Relaxed structures from a DFT study of the aqueous equilibrium [Ta(O2)(OH)4(H2O)]⁻ ⇌ [Ta(O2)(OH)5]²⁻ + H⁺; ligand, in any protonation state: peroxide

They can include metastable forms and fragments. Learned potentials proposed many of the starting structures.

A dissolved species (5 H, 7 O and 1 Ta atoms, charge -2, singlet), relaxed in B3LYP-D4 in a continuum of water:
13
pbc="F F F"
Ta -0.067 -0.289 0.075
O -0.877 -1.672 -1.163
O -0.613 -2.244 0.174
O 1.766 -0.933 -0.562
O 0.301 -0.69 2.053
O -0.316 0.906 -1.589
O -1.906 0.345 0.688
O 0.859 1.451 0.668
H 2.482 -0.288 -0.487
H 0.665 0.084 2.505
H -0.748 0.446 -2.322
H -2.438 0.788 0.012
H 0.893 2.097 -0.052

A dissolved species (3 H, 6 O and 1 Ta atoms, charge -2, singlet), relaxed in B3LYP-D4 in a continuum of water:
10
pbc="F F F"
Ta 0.315 -0.068 -0.101
O 1.433 -1.765 0.067
O 0.472 -1.857 -1.055
O -1.42 -0.053 -1.257
O -1.02 1.07 0.983
O 1.237 0.156 1.745
O 1.313 1.061 -1.072
H -1.374 -0.679 -1.993
H 0.868 0.916 2.217
H -1.824 1.218 0.466

A dissolved species (5 H, 7 O and 1 Ta atoms, charge -2, singlet), relaxed in B3LYP-D4 in a continuum of water:
13
pbc="F F F"
Ta -0.186 -0.173 0.026
O -1.331 -1.729 -0.571
O -1.728 -1.268 0.775
O -0.412 0.696 1.88
O 1.124 1.409 -0.108
O 0.76 -0.577 -1.754
O -1.585 1.048 -0.831
O 1.203 -1.409 0.866
H 0.228 1.41 2.009
H 1.596 1.412 -0.953
H 0.417 -1.366 -2.197
H -1.304 1.962 -0.974
H 1.218 -1.414 1.833

A dissolved species (5 H, 7 O and 1 Ta atoms, charge -2, singlet), relaxed in B3LYP-D4 in a continuum of water:
13
pbc="F F F"
Ta 0.255 0.294 0.016
O 2.288 0.203 0.124
O 1.811 1.596 0.083
O -1.738 -0.271 -0.119
O 0.136 0.232 2.049
O -0.715 2.09 0.033
O 0.571 -1.741 0.011
O 0.362 0.295 -2.018
H -1.936 -1.212 -0.206
H 0.44 -0.579 2.477
H -1.673 1.962 -0.017
H -0.213 -2.305 0.023
H 0.412 -0.565 -2.457

A dissolved species (5 H, 7 O and 1 Ta atoms, charge -2, singlet), relaxed in B3LYP-D4 in a continuum of water:
13
pbc="F F F"
Ta 0.068 -0.189 -0.018
O 2.069 0.004 -0.281
O 1.669 -1.418 -0.292
O -1.912 0.338 0.055
O -0.149 -0.099 -2.05
O 0.196 1.865 0.139
O -0.825 -2.029 0.16
O 0.301 -0.262 2.008
H 0.644 -0.297 -2.568
H 0.644 0.546 2.413
H 1.107 2.188 0.104
H -1.779 -1.945 0.297
H -2.031 1.298 0.033

A dissolved species with 12 outer waters (29 H, 19 O and 1 Ta atoms, charge -2, singlet), relaxed in B3LYP-D4 in a continuum of water:
49
pbc="F F F"
Ta -0.004 -0.314 0.164
O -0.41 -1.995 -0.892
O -0.776 -2.152 0.521
O 1.86 -1.044 0.446
O -0.315 -0.259 2.219
O 0.454 0.399 -1.732
O -1.815 0.489 -0.127
O 0.804 1.561 0.617
H 2.571 -0.405 0.624
H -0.228 0.627 2.615
H -0.064 0.026 -2.467
H -2.559 0.351 0.502
H 0.683 2.222 -0.086
O -2.451 2.077 -2.204
H -2.276 1.497 -1.412
H -1.658 2.649 -2.23
O -2.591 -2.155 -2.558
H -1.858 -2.144 -1.899
H -2.357 -1.4 -3.139
O 0.225 2.533 3.007
H 0.514 2.276 2.085
H 1.039 2.536 3.532
O 1.329 -1.743 3.763
H 2.236 -1.471 3.557
H 0.757 -1.17 3.183
O 0.21 3.04 -1.919
H 0.869 3.427 -2.514
H 0.35 2.052 -1.967
O 3.062 0.623 -2.354
H 3.157 1.195 -3.13
H 2.082 0.563 -2.179
O 0.636 -3.931 2.099
H 0.96 -3.273 2.751
H 0.154 -3.367 1.452
O -1.574 0.092 -3.873
H -1.595 0.341 -4.808
H -1.948 0.865 -3.377
O 3.15 -2.168 -1.709
H 2.643 -1.886 -0.909
H 3.289 -1.315 -2.164
O -2.427 -1.484 3.262
H -2.464 -1.25 4.202
H -1.6 -1.039 2.913
O -3.968 0.019 1.582
H -3.503 -0.524 2.269
H -4.231 0.83 2.041
O 3.531 1.418 0.34
H 2.571 1.569 0.52
H 3.538 1.214 -0.62

A dissolved species with 12 outer waters (29 H, 19 O and 1 Ta atoms, charge -2, singlet), relaxed in B3LYP-D4 in a continuum of water:
49
pbc="F F F"
Ta 0.36 -0.286 0.211
O -0.983 -1.348 -0.867
O -0.995 -1.802 0.524
O 1.689 -1.72 -0.385
O 0.679 -0.666 2.216
O 0.588 0.7 -1.595
O -1.013 1.081 0.725
O 1.935 0.952 0.626
H 2.606 -1.599 -0.102
H 1.362 -0.081 2.577
H 0.064 0.327 -2.325
H -1.551 1.543 0.044
H 2.265 1.438 -0.142
O -1.33 -0.262 4.037
H -0.599 -0.488 3.408
H -1.424 0.704 3.901
O -3.161 -1.354 2.176
H -2.472 -1.502 1.488
H -2.64 -0.959 2.91
O 0.1 3.312 -1.872
H 0.323 3.535 -2.788
H 0.355 2.352 -1.77
O -2.7 -0.072 -2.556
H -2.005 -0.187 -3.238
H -2.298 -0.546 -1.792
O 1.843 -1.945 -3.109
H 2.39 -1.143 -3.241
H 1.736 -1.958 -2.122
O 2.983 0.661 -2.853
H 2.919 1.295 -3.583
H 2.12 0.745 -2.365
O 1.661 2.708 2.735
H 0.697 2.687 2.91
H 1.775 2.098 1.966
O -2.477 2.398 -1.283
H -1.651 2.823 -1.607
H -2.575 1.583 -1.829
O -0.399 -0.656 -4.108
H -0.026 -0.073 -4.786
H 0.369 -1.191 -3.781
O 1.473 -3.12 3.043
H 1.172 -2.215 2.757
H 1.156 -3.212 3.953
O -0.17 -4.36 1.119
H -0.5 -3.494 0.785
H 0.437 -4.082 1.838
O -1.147 2.365 3.036
H -1.156 1.919 2.138
H -1.783 3.093 2.975
